Relaxed structures: Pm-3m LuMg(100) on I-42m Cu2ZnGeSe4(001)

9 cells of LuMg(100) on 4 of Cu2ZnGeSe4(001), with [001] along [100]; the film is strained by −0.1% and −0.1% in the plane and +0.2% along its normal. The learned potential PET-MAD placed the film on the substrate, for up to three pairs of terminations. DFT then relaxed up to 6 Å on each side of the interface, with the rest of the substrate held and the rest of the film rigid, and the same atoms of each slab alone.

The interface (32 Cu, 16 Ge, 36 Lu, 36 Mg, 64 Se and 16 Zn atoms), relaxed in r2SCAN+rVV10:
200
Lattice="11.123 0 0 0 11.123 0 0 0 48" pbc="T T F"
Cu 2.776 0.016 6.513
Cu 8.338 0.016 6.513
Cu 2.776 5.577 6.513
Cu 8.338 5.577 6.513
Se 4.402 1.509 6.703
Se 9.963 1.509 6.703
Se 1.171 4.062 6.703
Se 6.732 4.062 6.703
Se 4.402 7.07 6.703
Se 9.963 7.07 6.703
Se 1.171 9.623 6.703
Se 6.732 9.623 6.703
Zn 2.779 2.779 8.114
Zn 8.341 2.779 8.114
Zn 2.779 8.341 8.114
Zn 8.341 8.341 8.114
Ge 5.56 5.56 8.175
Ge 11.122 5.56 8.175
Ge 5.56 11.121 8.175
Ge 11.122 11.121 8.175
Se 1.375 1.36 9.612
Se 6.936 1.36 9.612
Se 4.185 4.201 9.612
Se 9.746 4.201 9.612
Se 1.375 6.921 9.612
Se 6.936 6.921 9.612
Se 4.185 9.762 9.612
Se 9.746 9.762 9.612
Cu 2.781 0 10.954
Cu 8.342 0 10.954
Cu 0 2.781 10.954
Cu 5.561 2.781 10.954
Cu 2.781 5.561 10.954
Cu 8.342 5.561 10.954
Cu 0 8.342 10.954
Cu 5.561 8.342 10.954
Se 4.144 1.417 12.299
Se 9.706 1.417 12.299
Se 1.417 4.144 12.299
Se 6.979 4.144 12.299
Se 4.144 6.979 12.299
Se 9.706 6.979 12.299
Se 1.417 9.706 12.299
Se 6.979 9.706 12.299
Zn 0 0 13.738
Zn 5.561 0 13.738
Ge 2.781 2.781 13.738
Ge 8.342 2.781 13.738
Zn 0 5.561 13.738
Zn 5.561 5.561 13.738
Ge 2.781 8.342 13.738
Ge 8.342 8.342 13.738
Se 1.417 1.417 15.177
Se 6.979 1.417 15.177
Se 4.144 4.144 15.177
Se 9.706 4.144 15.177
Se 1.417 6.979 15.177
Se 6.979 6.979 15.177
Se 4.144 9.706 15.177
Se 9.706 9.706 15.177
Cu 2.781 0 16.522
Cu 8.342 0 16.522
Cu 0 2.781 16.522
Cu 5.561 2.781 16.522
Cu 2.781 5.561 16.522
Cu 8.342 5.561 16.522
Cu 0 8.342 16.522
Cu 5.561 8.342 16.522
Se 4.198 1.363 17.867
Se 9.759 1.363 17.867
Se 1.363 4.198 17.867
Se 6.925 4.198 17.867
Se 4.198 6.925 17.867
Se 9.759 6.925 17.867
Se 1.363 9.759 17.867
Se 6.925 9.759 17.867
Ge 0 0 19.306
Ge 5.561 0 19.306
Zn 2.781 2.781 19.306
Zn 8.342 2.781 19.306
Ge 0 5.561 19.306
Ge 5.561 5.561 19.306
Zn 2.781 8.342 19.306
Zn 8.342 8.342 19.306
Se 1.363 1.363 20.745
Se 6.925 1.363 20.745
Se 4.198 4.198 20.745
Se 9.759 4.198 20.745
Se 1.363 6.925 20.745
Se 6.925 6.925 20.745
Se 4.198 9.759 20.745
Se 9.759 9.759 20.745
Cu 5.567 2.781 22.049
Cu 2.764 5.525 21.987
Cu 2.869 0.082 22.115
Cu 8.41 0.079 22.142
Cu 11.012 2.677 22.07
Cu 8.412 5.636 22.11
Cu 11.119 8.342 22.12
Cu 5.711 8.495 22.14
Se 1.413 4.076 23.242
Se 4.124 7.013 23.182
Se 7.021 4.131 23.379
Se 1.429 9.763 23.424
Se 4.199 1.488 23.539
Se 9.673 7.09 23.578
Se 7.159 9.725 23.616
Se 9.633 1.525 23.661
Zn 5.072 10.566 24.437
Zn 5.319 5.431 24.487
Zn 0.348 5.8 24.548
Zn 10.503 10.521 24.532
Ge 2.231 7.731 24.562
Ge 2.189 2.306 24.779
Ge 8.048 2.794 25.139
Ge 8.878 8.789 25.251
Se 3.893 9.054 25.931
Se 3.326 4.384 26.142
Se 10.174 4.321 26.301
Se 6.651 6.248 26.41
Cu 8.266 7.874 27.37
Cu 1.234 4.426 27.475
Se 1.2 0.559 27.618
Se 8.612 0.656 27.646
Cu 5.199 4.585 27.634
Cu 5.159 7.803 27.584
Se 4.997 0.683 27.651
Se 1.149 7.801 27.69
Lu 10.332 9.714 27.873
Lu 10.535 2.515 28.397
Lu 3.133 2.575 28.363
Lu 3.095 9.802 28.404
Lu 6.843 2.56 28.502
Lu 10.265 6.052 28.464
Lu 6.767 9.875 28.59
Lu 3.117 6.106 28.659
Lu 6.832 6.152 29.062
Mg 1.183 4.284 30.349
Mg 1.161 0.518 30.374
Mg 4.893 0.631 30.443
Mg 8.733 0.559 30.436
Mg 1.11 8.065 30.424
Mg 4.864 8.092 30.392
Mg 8.783 8.169 30.353
Mg 4.913 4.191 30.455
Mg 8.721 4.164 30.556
Lu 6.778 9.854 32.247
Lu 3.033 2.431 32.26
Lu 6.79 2.407 32.291
Lu 10.544 2.408 32.337
Lu 10.471 6.144 32.28
Lu 3.072 6.153 32.252
Lu 3.059 9.864 32.269
Lu 6.793 6.171 32.366
Lu 10.496 9.87 32.353
Mg 1.222 0.583 34.145
Mg 4.93 0.583 34.145
Mg 8.638 0.583 34.145
Mg 1.222 4.29 34.145
Mg 4.93 4.29 34.145
Mg 8.638 4.29 34.145
Mg 1.222 7.998 34.145
Mg 4.93 7.998 34.145
Mg 8.638 7.998 34.145
Lu 3.076 2.437 36.002
Lu 6.784 2.437 36.002
Lu 10.492 2.437 36.002
Lu 3.076 6.144 36.002
Lu 6.784 6.144 36.002
Lu 10.492 6.144 36.002
Lu 3.076 9.852 36.002
Lu 6.784 9.852 36.002
Lu 10.492 9.852 36.002
Mg 1.224 0.581 37.818
Mg 4.932 0.581 37.818
Mg 8.64 0.581 37.818
Mg 1.224 4.288 37.818
Mg 4.932 4.288 37.818
Mg 8.64 4.288 37.818
Mg 1.224 7.996 37.818
Mg 4.932 7.996 37.818
Mg 8.64 7.996 37.818
Lu 3.077 2.436 39.669
Lu 6.785 2.436 39.669
Lu 10.493 2.436 39.669
Lu 3.077 6.143 39.669
Lu 6.785 6.143 39.669
Lu 10.493 6.143 39.669
Lu 3.077 9.851 39.669
Lu 6.785 9.851 39.669
Lu 10.493 9.851 39.669
Mg 1.223 0.579 41.571
Mg 4.931 0.579 41.571
Mg 8.638 0.579 41.571
Mg 1.223 4.287 41.571
Mg 4.931 4.287 41.571
Mg 8.638 4.287 41.571
Mg 1.223 7.994 41.571
Mg 4.931 7.994 41.571
Mg 8.638 7.994 41.571

The strained slab of Pm-3m LuMg(100) alone (36 Lu and 36 Mg atoms), relaxed in r2SCAN+rVV10:
72
Lattice="11.123 0 0 0 11.123 0 0 0 25.92" pbc="T T F"
Lu 3.062 2.459 6.52
Lu 6.77 2.459 6.52
Lu 10.477 2.459 6.52
Lu 3.062 6.166 6.52
Lu 6.77 6.166 6.52
Lu 10.477 6.166 6.52
Lu 3.062 9.874 6.52
Lu 6.77 9.874 6.52
Lu 10.477 9.874 6.52
Mg 1.208 0.605 8.295
Mg 4.916 0.605 8.295
Mg 8.623 0.605 8.295
Mg 1.208 4.312 8.295
Mg 4.916 4.312 8.295
Mg 8.623 4.312 8.295
Mg 1.208 8.02 8.295
Mg 4.916 8.02 8.295
Mg 8.623 8.02 8.295
Lu 3.062 2.458 10.125
Lu 6.77 2.458 10.125
Lu 10.477 2.458 10.125
Lu 3.062 6.165 10.125
Lu 6.77 6.165 10.125
Lu 10.477 6.165 10.125
Lu 3.062 9.873 10.125
Lu 6.77 9.873 10.125
Lu 10.477 9.873 10.125
Mg 1.207 0.604 11.986
Mg 4.915 0.604 11.986
Mg 8.623 0.604 11.986
Mg 1.207 4.312 11.986
Mg 4.915 4.312 11.986
Mg 8.623 4.312 11.986
Mg 1.207 8.019 11.986
Mg 4.915 8.019 11.986
Mg 8.623 8.019 11.986
Lu 3.061 2.458 13.844
Lu 6.769 2.458 13.844
Lu 10.477 2.458 13.844
Lu 3.061 6.165 13.844
Lu 6.769 6.165 13.844
Lu 10.477 6.165 13.844
Lu 3.061 9.873 13.844
Lu 6.769 9.873 13.844
Lu 10.477 9.873 13.844
Mg 1.209 0.602 15.66
Mg 4.917 0.602 15.66
Mg 8.625 0.602 15.66
Mg 1.209 4.309 15.66
Mg 4.917 4.309 15.66
Mg 8.625 4.309 15.66
Mg 1.209 8.017 15.66
Mg 4.917 8.017 15.66
Mg 8.625 8.017 15.66
Lu 3.062 2.457 17.51
Lu 6.77 2.457 17.51
Lu 10.478 2.457 17.51
Lu 3.062 6.164 17.51
Lu 6.77 6.164 17.51
Lu 10.478 6.164 17.51
Lu 3.062 9.872 17.51
Lu 6.77 9.872 17.51
Lu 10.478 9.872 17.51
Mg 1.208 0.6 19.412
Mg 4.916 0.6 19.412
Mg 8.623 0.6 19.412
Mg 1.208 4.308 19.412
Mg 4.916 4.308 19.412
Mg 8.623 4.308 19.412
Mg 1.208 8.016 19.412
Mg 4.916 8.016 19.412
Mg 8.623 8.016 19.412
